Relaxed structures from a DFT study of As on N's site at the coherent twin boundary on (111) in BN (F-43m)

They can include metastable forms and reference structures, such as a clean host or a free molecule. Learned potentials proposed many of the starting structures, and made any amorphous part.

A guest at one site (AsB192N191), relaxed in r2SCAN:
384
Lattice="7.6573 -4.4209 0 0 8.8419 0 0 0 33.382" pbc="T T T"
N 3.828 -2.211 1.531
N 6.381 -2.211 1.531
N 0 0 1.531
N 2.552 0 1.531
N 5.104 0 1.531
N 1.276 2.21 1.531
N 3.828 2.21 1.531
N 6.381 2.21 1.531
N 0 4.42 1.531
N 2.552 4.421 1.531
N 5.104 4.421 1.531
N 1.276 6.631 1.531
B 5.104 -2.947 2.05
B 1.276 -0.737 2.05
B 3.828 -0.737 2.05
B 6.381 -0.737 2.05
B 0 1.473 2.05
B 2.552 1.474 2.05
B 5.105 1.474 2.05
B 1.276 3.684 2.05
B 3.828 3.684 2.05
B 6.381 3.684 2.05
B 0 5.894 2.05
B 2.552 5.894 2.05
N 5.104 -2.947 3.61
N 1.276 -0.737 3.611
N 3.828 -0.736 3.61
N 6.38 -0.738 3.61
N 0 1.474 3.611
N 2.553 1.474 3.61
N 5.105 1.473 3.61
N 1.276 3.683 3.61
N 3.829 3.684 3.61
N 6.381 3.684 3.611
N 0 5.893 3.61
N 2.551 5.894 3.61
B 6.38 -3.684 4.129
B 2.552 -1.474 4.13
B 5.103 -1.473 4.129
B 1.277 0.737 4.129
B 3.829 0.738 4.129
B 6.381 0.735 4.129
B 0 2.947 4.13
B 2.553 2.948 4.129
B 5.104 2.947 4.13
B 1.276 5.156 4.129
B 3.827 5.158 4.129
B 0 7.367 4.129
N 6.379 -3.683 5.688
N 2.552 -1.474 5.691
N 5.102 -1.473 5.69
N 1.278 0.738 5.688
N 3.831 0.738 5.69
N 6.381 0.734 5.69
N 0 2.948 5.691
N 2.555 2.948 5.69
N 5.104 2.947 5.691
N 1.276 5.155 5.69
N 3.826 5.159 5.69
N 0 7.366 5.688
B 3.827 -2.21 6.212
B 6.376 -2.208 6.207
B 0 0 6.206
B 2.556 0.002 6.207
B 5.104 0 6.212
B 1.28 2.213 6.207
B 3.829 2.211 6.212
B 6.381 2.205 6.207
B 0 4.419 6.212
B 2.552 4.421 6.212
B 5.1 4.423 6.207
B 1.276 6.626 6.207
N 3.828 -2.211 7.777
N 6.374 -2.204 7.763
N 0 0 7.758
N 2.561 0.002 7.763
N 5.104 0 7.777
N 1.282 2.217 7.763
N 3.828 2.21 7.777
N 6.378 2.201 7.763
N 0 4.421 7.777
N 2.552 4.421 7.777
N 5.095 4.423 7.763
N 1.278 6.622 7.763
B 5.103 -2.947 8.299
B 1.298 -0.75 8.268
B 3.832 -0.737 8.302
B 6.379 -0.734 8.302
B 0 1.5 8.268
B 2.553 1.474 8.299
B 5.102 1.47 8.302
B 1.277 3.687 8.302
B 3.825 3.684 8.302
B 6.358 3.671 8.268
B 0 5.893 8.299
B 2.554 5.891 8.302
N 1.307 -0.755 9.818
N 0 1.51 9.818
N 6.349 3.666 9.818
N 5.102 -2.946 9.883
N 3.833 -0.737 9.883
N 6.378 -0.733 9.883
N 2.555 1.475 9.883
N 5.102 1.469 9.883
N 1.279 3.688 9.883
N 3.823 3.684 9.883
N 0 5.891 9.883
N 2.554 5.89 9.883
B 0 0 10.164
B 3.825 -2.209 10.414
B 6.371 -2.201 10.404
B 2.565 0.003 10.404
B 5.104 0 10.412
B 1.286 2.22 10.404
B 3.832 2.212 10.414
B 6.377 2.197 10.404
B 0 4.417 10.414
B 2.552 4.421 10.412
B 5.091 4.424 10.404
B 1.279 6.618 10.404
N 3.82 -2.206 11.984
N 6.336 -2.153 11.99
As 0 0 11.986
N 2.624 0.009 11.99
N 5.104 0 11.985
N 6.353 2.142 11.99
N 3.836 2.215 11.984
N 1.321 2.268 11.99
N 0 4.411 11.984
N 2.552 4.421 11.985
N 5.032 4.43 11.99
N 1.304 6.563 11.99
B 2.559 -1.478 12.515
B 5.083 -1.445 12.509
B 3.864 0.741 12.509
B 6.366 0.703 12.509
B 5.097 2.943 12.515
B 0 2.955 12.515
B 2.574 2.976 12.509
B 1.29 5.124 12.509
B 3.792 5.162 12.509
B 6.176 -3.566 12.597
B 1.481 0.855 12.597
B 0 7.131 12.597
N 6.335 -3.658 14.139
N 2.551 -1.473 14.082
N 5.094 -1.467 14.088
N 3.84 0.742 14.088
N 6.38 0.723 14.088
N 1.322 0.763 14.139
N 0 2.945 14.082
N 5.106 2.948 14.082
N 2.563 2.954 14.088
N 1.277 5.144 14.088
N 3.817 5.163 14.088
N 0 7.315 14.139
B 5.081 -2.934 14.642
B 1.285 -0.742 14.619
B 3.828 -0.731 14.608
B 6.376 -0.741 14.609
B 0 1.484 14.619
B 2.576 1.487 14.642
B 5.11 1.471 14.609
B 1.281 3.68 14.609
B 3.829 3.69 14.608
B 6.372 3.678 14.619
B 0 5.867 14.642
B 2.546 5.892 14.608
N 5.09 -2.939 16.192
N 1.278 -0.738 16.178
N 3.826 -0.734 16.174
N 6.38 -0.741 16.174
N 0 1.476 16.178
N 2.566 1.481 16.192
N 5.108 1.474 16.174
N 1.277 3.68 16.174
N 3.831 3.687 16.174
N 6.379 3.683 16.178
N 0 5.878 16.192
N 2.548 5.895 16.174
B 3.821 -2.207 16.703
B 6.377 -2.209 16.7
B 0 0 16.695
B 2.555 0.002 16.7
B 5.104 0 16.694
B 1.279 2.212 16.7
B 3.835 2.214 16.703
B 6.381 2.206 16.7
B 0 4.413 16.703
B 2.552 4.421 16.694
B 5.102 4.423 16.7
B 1.275 6.627 16.7
N 3.824 -2.208 18.261
N 6.38 -2.211 18.26
N 0 0 18.257
N 2.553 0 18.26
N 5.104 0 18.256
N 1.277 2.21 18.26
N 3.832 2.213 18.261
N 6.381 2.21 18.26
N 0 4.416 18.261
N 2.552 4.421 18.256
N 5.104 4.421 18.26
N 1.276 6.63 18.26
B 6.381 -3.684 18.778
B 2.551 -1.473 18.78
B 5.103 -1.473 18.778
B 1.276 0.737 18.778
B 3.829 0.737 18.778
B 6.381 0.735 18.778
B 0 2.946 18.78
B 2.553 2.948 18.778
B 5.106 2.948 18.78
B 1.276 5.156 18.778
B 3.827 5.158 18.778
B 0 7.368 18.778
N 6.381 -3.684 20.338
N 2.551 -1.473 20.34
N 5.104 -1.474 20.338
N 1.276 0.737 20.338
N 3.829 0.737 20.338
N 6.381 0.736 20.338
N 0 2.946 20.34
N 2.552 2.947 20.338
N 5.105 2.948 20.34
N 1.276 5.157 20.338
N 3.828 5.158 20.338
N 0 7.368 20.338
B 5.104 -2.947 20.857
B 1.276 -0.737 20.858
B 3.828 -0.737 20.858
B 6.381 -0.737 20.858
B 0 1.473 20.858
B 2.552 1.474 20.857
B 5.105 1.474 20.858
B 1.276 3.684 20.858
B 3.828 3.684 20.858
B 6.381 3.684 20.858
B 0 5.894 20.857
B 2.552 5.894 20.858
N 5.104 -2.947 22.418
N 1.276 -0.737 22.418
N 3.828 -0.737 22.418
N 6.381 -0.737 22.418
N 0 1.473 22.418
N 2.552 1.474 22.418
N 5.105 1.473 22.418
N 1.276 3.684 22.418
N 3.828 3.684 22.418
N 6.381 3.684 22.418
N 0 5.894 22.418
N 2.552 5.894 22.418
B 3.828 -2.211 22.937
B 6.381 -2.211 22.937
B 0 0 22.937
B 2.552 0 22.937
B 5.104 0 22.937
B 1.276 2.21 22.937
B 3.828 2.21 22.937
B 6.381 2.21 22.937
B 0 4.421 22.937
B 2.552 4.421 22.937
B 5.105 4.421 22.937
B 1.276 6.631 22.937
N 3.828 -2.211 24.497
N 6.381 -2.211 24.497
N 0 0 24.497
N 2.552 0 24.497
N 5.104 0 24.497
N 1.276 2.21 24.497
N 3.828 2.21 24.497
N 6.381 2.21 24.497
N 0 4.421 24.497
N 2.552 4.421 24.497
N 5.104 4.421 24.497
N 1.276 6.631 24.497
B 6.381 -3.684 25.021
B 2.552 -1.474 25.021
B 5.104 -1.474 25.021
B 1.276 0.737 25.021
B 3.828 0.737 25.021
B 6.381 0.737 25.021
B 0 2.947 25.021
B 2.552 2.947 25.021
B 5.104 2.947 25.021
B 1.276 5.158 25.021
B 3.828 5.158 25.021
B 0 7.368 25.021
N 6.381 -3.684 26.593
N 2.552 -1.474 26.593
N 5.104 -1.474 26.593
N 1.276 0.737 26.593
N 3.828 0.737 26.593
N 6.381 0.737 26.593
N 0 2.947 26.593
N 2.552 2.947 26.593
N 5.104 2.947 26.593
N 1.276 5.158 26.593
N 3.828 5.158 26.593
N 0 7.368 26.593
B 3.828 -2.211 27.115
B 6.381 -2.211 27.115
B 0 0 27.115
B 2.552 0 27.115
B 5.104 0 27.115
B 1.276 2.21 27.115
B 3.828 2.21 27.115
B 6.381 2.21 27.115
B 0 4.421 27.115
B 2.552 4.421 27.115
B 5.104 4.421 27.115
B 1.276 6.631 27.115
N 3.828 -2.211 28.674
N 6.381 -2.211 28.674
N 0 0 28.674
N 2.552 0 28.674
N 5.104 0 28.674
N 1.276 2.21 28.674
N 3.828 2.21 28.674
N 6.381 2.21 28.674
N 0 4.421 28.674
N 2.552 4.421 28.674
N 5.104 4.421 28.674
N 1.276 6.631 28.674
B 5.104 -2.947 29.194
B 1.276 -0.737 29.194
B 3.828 -0.737 29.194
B 6.381 -0.737 29.194
B 0 1.473 29.194
B 2.552 1.473 29.194
B 5.104 1.473 29.194
B 1.276 3.684 29.194
B 3.828 3.684 29.194
B 6.381 3.684 29.194
B 0 5.894 29.194
B 2.552 5.894 29.194
N 5.104 -2.947 30.754
N 1.276 -0.737 30.754
N 3.828 -0.737 30.754
N 6.381 -0.737 30.754
N 0 1.473 30.754
N 2.552 1.473 30.754
N 5.104 1.473 30.754
N 1.276 3.684 30.754
N 3.828 3.684 30.754
N 6.381 3.684 30.754
N 0 5.894 30.754
N 2.552 5.894 30.754
B 6.381 -3.684 31.273
B 2.552 -1.474 31.273
B 5.104 -1.474 31.273
B 1.276 0.737 31.273
B 3.828 0.737 31.273
B 6.381 0.737 31.273
B 0 2.947 31.273
B 2.552 2.947 31.273
B 5.104 2.947 31.273
B 1.276 5.158 31.273
B 3.828 5.158 31.273
B 0 7.368 31.273
N 6.381 -3.684 32.834
N 2.552 -1.474 32.834
N 5.104 -1.474 32.834
N 1.276 0.737 32.834
N 3.828 0.737 32.834
N 6.381 0.737 32.834
N 0 2.947 32.834
N 2.552 2.947 32.834
N 5.105 2.947 32.834
N 1.276 5.158 32.834
N 3.828 5.158 32.834
N 0 7.368 32.834
B 3.828 -2.211 33.353
B 6.381 -2.211 33.353
B 0 0 33.353
B 2.552 0 33.353
B 5.104 0 33.353
B 1.276 2.21 33.353
B 3.828 2.21 33.353
B 6.381 2.21 33.353
B 0 4.421 33.353
B 2.552 4.421 33.353
B 5.104 4.421 33.353
B 1.276 6.631 33.353

A guest at one site (AsB192N191), relaxed in r2SCAN:
384
Lattice="7.6573 -4.4209 0 0 8.8419 0 0 0 33.382" pbc="T T T"
N 6.368 -2.203 1.506
N 2.557 -0.003 1.511
N 5.104 0.002 1.526
N 7.656 -0.002 1.526
N 1.277 2.215 1.511
N 3.843 2.218 1.506
N 6.384 2.21 1.526
N 2.554 4.419 1.526
N 5.106 4.423 1.526
N 7.653 4.418 1.511
N 1.277 6.616 1.506
N 3.826 6.631 1.526
B 5.101 -2.945 2.044
B 7.635 -2.934 2.013
B 3.829 -0.737 2.045
B 6.377 -0.735 2.044
B 2.576 1.487 2.013
B 5.109 1.476 2.044
B 1.277 3.684 2.045
B 3.833 3.686 2.044
B 6.382 3.684 2.045
B 0.001 5.889 2.044
B 2.553 5.889 2.044
B 1.277 8.078 2.013
N 7.625 -2.929 3.548
N 2.585 1.492 3.548
N 1.277 8.068 3.548
N 3.831 -0.738 3.617
N 6.378 -0.734 3.614
N 5.11 1.475 3.614
N 1.277 3.686 3.617
N 3.833 3.687 3.614
N 6.379 3.683 3.617
N -0.001 5.889 3.614
N 2.554 5.889 3.614
N 5.1 5.896 3.614
B 1.277 0.737 3.889
B 5.108 -1.475 4.143
B 7.654 -1.461 4.133
B 3.843 0.734 4.133
B 6.381 0.737 4.14
B 5.103 2.946 4.143
B 7.648 2.937 4.133
B 2.557 2.96 4.133
B 1.277 5.16 4.143
B 3.829 5.158 4.14
B 6.368 5.154 4.133
B 2.562 7.358 4.133
N 5.113 -1.478 5.715
N 7.629 -1.406 5.72
As 1.277 0.737 5.712
N 3.902 0.727 5.72
N 6.381 0.737 5.714
N 5.097 2.943 5.715
N 7.613 2.889 5.72
N 2.581 3.015 5.72
N 6.309 5.148 5.72
N 1.277 5.167 5.715
N 3.829 5.158 5.714
N 2.597 7.31 5.72
B 6.374 -2.206 6.245
B 5.141 -0.004 6.239
B 7.643 0.033 6.239
B 3.837 2.215 6.245
B 6.36 2.181 6.239
B 5.069 4.417 6.239
B 2.567 4.454 6.239
B 1.277 6.622 6.245
B 3.851 6.602 6.239
B 2.758 -0.118 6.325
B 1.277 2.447 6.325
B 7.453 4.303 6.325
N 6.383 -2.211 7.812
N 5.117 -0.006 7.817
N 3.828 2.21 7.812
N 6.371 2.203 7.817
N -0.001 4.434 7.817
N 2.554 4.434 7.817
N 5.093 4.415 7.817
N 1.277 6.633 7.812
N 3.84 6.624 7.817
N 2.598 -0.026 7.866
N 1.277 2.263 7.866
N 7.612 4.394 7.866
B 6.387 -0.734 8.342
B 5.105 1.467 8.342
B 7.652 1.477 8.342
B 3.823 3.687 8.342
B 2.559 5.898 8.342
B 5.105 5.888 8.342
B 7.649 -2.942 8.351
B 3.852 -0.751 8.374
B 2.562 1.479 8.35
B 1.277 3.711 8.374
B 6.358 3.67 8.375
B 1.277 8.095 8.35
N 7.656 -2.947 9.923
N 3.842 -0.745 9.937
N 6.386 -0.737 9.921
N 2.554 1.474 9.923
N 5.103 1.47 9.921
N 7.656 1.477 9.921
N 1.277 3.699 9.937
N 3.825 3.684 9.921
N 6.368 3.676 9.937
N 2.555 5.898 9.921
N 5.108 5.891 9.921
N 1.277 8.103 9.923
B 3.834 -2.214 10.449
B 6.382 -2.211 10.444
B 2.556 -0.002 10.446
B 5.11 -0.003 10.449
B 1.277 2.214 10.446
B 3.829 2.21 10.444
B 6.377 2.207 10.45
B 0 4.426 10.449
B 2.553 4.426 10.449
B 5.1 4.418 10.449
B 7.654 4.419 10.446
B 1.277 6.632 10.444
N 6.381 -2.211 12.005
N 0 -0.001 12.005
N 2.553 -0.001 12.005
N 5.108 0 12.008
N 7.656 0.002 12.008
N 1.277 2.211 12.005
N 3.829 2.21 12.005
N 6.38 2.208 12.008
N 2.554 4.423 12.008
N 5.103 4.421 12.008
N 1.277 6.631 12.005
N 3.83 6.629 12.008
B 6.381 -3.684 12.525
B 2.553 -1.475 12.525
B 5.106 -1.474 12.526
B 1.277 0.736 12.524
B 3.83 0.737 12.525
B 6.381 0.736 12.529
B 0 2.948 12.525
B 2.553 2.948 12.525
B 5.105 2.947 12.526
B 1.277 5.158 12.526
B 3.829 5.157 12.529
B 0 7.367 12.525
N 6.381 -3.684 14.086
N 2.553 -1.474 14.086
N 5.106 -1.474 14.086
N 1.277 0.736 14.085
N 3.829 0.736 14.085
N 6.381 0.736 14.088
N 0 2.947 14.085
N 2.553 2.947 14.086
N 5.105 2.947 14.086
N 1.277 5.158 14.086
N 3.829 5.157 14.088
N 0 7.368 14.085
B 5.105 -2.948 14.606
B 1.277 -0.737 14.605
B 3.829 -0.737 14.605
B 6.382 -0.737 14.606
B 0 1.473 14.605
B 2.553 1.473 14.605
B 5.105 1.473 14.606
B 1.277 3.684 14.605
B 3.829 3.684 14.606
B 6.381 3.684 14.605
B 0 5.894 14.606
B 2.553 5.894 14.606
N 5.105 -2.948 16.166
N 1.277 -0.737 16.165
N 3.829 -0.737 16.165
N 6.382 -0.737 16.166
N 0 1.473 16.165
N 2.553 1.473 16.165
N 5.105 1.473 16.166
N 1.277 3.684 16.165
N 3.829 3.684 16.166
N 6.381 3.684 16.165
N 0.001 5.894 16.166
N 2.553 5.894 16.166
B 3.829 -2.211 16.685
B 6.382 -2.211 16.685
B 0 0 16.685
B 2.553 0 16.685
B 5.105 0 16.685
B 1.277 2.21 16.685
B 3.829 2.21 16.685
B 6.381 2.21 16.685
B 0 4.421 16.685
B 2.553 4.421 16.685
B 5.105 4.42 16.685
B 1.277 6.631 16.685
N 3.829 -2.211 18.245
N 6.382 -2.211 18.245
N 0 0 18.245
N 2.553 0 18.245
N 5.105 0 18.245
N 1.277 2.21 18.245
N 3.829 2.21 18.245
N 6.381 2.21 18.245
N 0 4.421 18.245
N 2.553 4.421 18.245
N 5.105 4.421 18.245
N 1.277 6.631 18.245
B 6.382 -3.684 18.764
B 2.553 -1.474 18.764
B 5.105 -1.474 18.764
B 1.277 0.736 18.764
B 3.829 0.736 18.764
B 6.381 0.737 18.764
B 0 2.947 18.764
B 2.553 2.947 18.764
B 5.105 2.947 18.764
B 1.277 5.157 18.764
B 3.829 5.157 18.764
B 0 7.368 18.764
N 6.382 -3.684 20.325
N 2.553 -1.474 20.325
N 5.105 -1.474 20.325
N 1.277 0.737 20.324
N 3.829 0.737 20.325
N 6.381 0.737 20.325
N 0 2.947 20.325
N 2.553 2.947 20.325
N 5.105 2.947 20.325
N 1.277 5.158 20.325
N 3.829 5.157 20.325
N 0 7.368 20.325
B 5.105 -2.948 20.844
B 1.277 -0.737 20.844
B 3.829 -0.737 20.844
B 6.382 -0.737 20.844
B 0 1.473 20.844
B 2.553 1.473 20.844
B 5.105 1.473 20.844
B 1.277 3.684 20.844
B 3.829 3.684 20.844
B 6.381 3.684 20.844
B 0 5.894 20.844
B 2.553 5.894 20.844
N 5.105 -2.948 22.404
N 1.277 -0.737 22.404
N 3.829 -0.737 22.404
N 6.382 -0.737 22.404
N 0 1.473 22.404
N 2.553 1.473 22.404
N 5.105 1.473 22.404
N 1.277 3.684 22.404
N 3.829 3.684 22.404
N 6.381 3.684 22.404
N 0 5.894 22.404
N 2.553 5.894 22.404
B 3.829 -2.211 22.923
B 6.381 -2.211 22.923
B 0 0 22.923
B 2.553 0 22.923
B 5.105 0 22.923
B 1.277 2.21 22.923
B 3.829 2.21 22.923
B 6.381 2.21 22.923
B 0 4.421 22.923
B 2.553 4.421 22.923
B 5.105 4.421 22.923
B 1.277 6.631 22.923
N 3.829 -2.211 24.483
N 6.381 -2.211 24.483
N 0 0 24.483
N 2.553 0 24.483
N 5.105 0 24.483
N 1.277 2.21 24.483
N 3.829 2.21 24.483
N 6.382 2.21 24.483
N 0 4.421 24.483
N 2.553 4.421 24.483
N 5.105 4.421 24.483
N 1.277 6.631 24.483
B 6.381 -3.684 25.007
B 2.553 -1.474 25.007
B 5.105 -1.474 25.007
B 1.277 0.737 25.007
B 3.829 0.737 25.007
B 6.381 0.737 25.007
B 0 2.947 25.007
B 2.553 2.947 25.007
B 5.105 2.947 25.007
B 1.277 5.158 25.007
B 3.829 5.158 25.007
B 0 7.368 25.007
N 6.382 -3.684 26.579
N 2.553 -1.474 26.579
N 5.105 -1.474 26.579
N 1.277 0.737 26.579
N 3.829 0.737 26.579
N 6.381 0.737 26.579
N 0 2.947 26.579
N 2.553 2.947 26.579
N 5.105 2.947 26.579
N 1.277 5.158 26.579
N 3.829 5.158 26.579
N 0 7.368 26.579
B 3.829 -2.211 27.101
B 6.381 -2.211 27.102
B 0.001 0 27.101
B 2.553 0 27.101
B 5.105 0 27.101
B 1.277 2.21 27.101
B 3.829 2.21 27.102
B 6.382 2.21 27.101
B 0 4.421 27.101
B 2.553 4.421 27.101
B 5.105 4.421 27.101
B 1.277 6.631 27.102
N 3.829 -2.211 28.66
N 6.381 -2.21 28.661
N 0.001 0 28.66
N 2.553 0 28.66
N 5.105 0 28.661
N 1.277 2.21 28.66
N 3.829 2.21 28.661
N 6.382 2.21 28.661
N 0 4.421 28.66
N 2.553 4.421 28.661
N 5.105 4.421 28.661
N 1.277 6.631 28.661
B 5.105 -2.947 29.18
B 1.277 -0.737 29.18
B 3.829 -0.737 29.18
B 6.381 -0.737 29.18
B 0 1.474 29.18
B 2.553 1.474 29.18
B 5.106 1.474 29.18
B 1.277 3.684 29.18
B 3.829 3.684 29.18
B 6.382 3.684 29.18
B 0 5.894 29.18
B 2.553 5.894 29.18
N 5.104 -2.947 30.741
N 1.277 -0.737 30.74
N 3.828 -0.737 30.739
N 6.381 -0.736 30.741
N 0 1.474 30.74
N 2.553 1.474 30.74
N 5.106 1.474 30.741
N 1.277 3.683 30.739
N 3.83 3.684 30.741
N 6.382 3.684 30.739
N 0 5.893 30.741
N 2.553 5.893 30.741
B 6.381 -3.684 31.259
B 2.553 -1.475 31.259
B 5.103 -1.473 31.259
B 1.277 0.737 31.26
B 3.83 0.737 31.259
B 6.381 0.737 31.261
B 0 2.948 31.259
B 2.554 2.948 31.259
B 5.107 2.948 31.259
B 1.277 5.155 31.259
B 3.829 5.158 31.261
B 0 7.367 31.259
N 6.38 -3.683 32.819
N 5.101 -1.471 32.819
N 7.656 -1.473 32.819
N 1.277 0.737 32.82
N 3.831 0.738 32.819
N 6.381 0.737 32.824
N 2.555 2.948 32.819
N 5.109 2.95 32.819
N 1.277 5.153 32.819
N 3.829 5.158 32.824
N 0.001 7.366 32.819
N 2.553 7.366 32.819
B 3.827 -2.21 33.342
B 6.374 -2.207 33.334
B 2.555 -0.001 33.337
B 5.104 0.001 33.342
B 1.277 2.213 33.337
B 3.836 2.214 33.334
B 6.383 2.211 33.342
B 0 4.419 33.342
B 2.554 4.419 33.342
B 5.106 4.422 33.342
B 7.656 4.42 33.337
B 1.277 6.623 33.334
